Relaxed crystal structures

Sr8Al7 (P213), relaxed in r2SCAN:
{"group": "P2_13", "cell": {"a": 12.759}, "sites": [["Sr", "4a", 0.065, 0.065, 0.065], ["Sr", "4a", 0.4366, 0.4366, 0.4366], ["Sr", "12b", 0.0467, 0.7719, 0.6877], ["Sr", "12b", 0.051, 0.7554, 0.1919], ["Al", "4a", 0.8193, 0.8193, 0.8193], ["Al", "12b", 0.0004, 0.3314, 0.0629], ["Al", "12b", 0.0052, 0.3263, 0.5583]]}
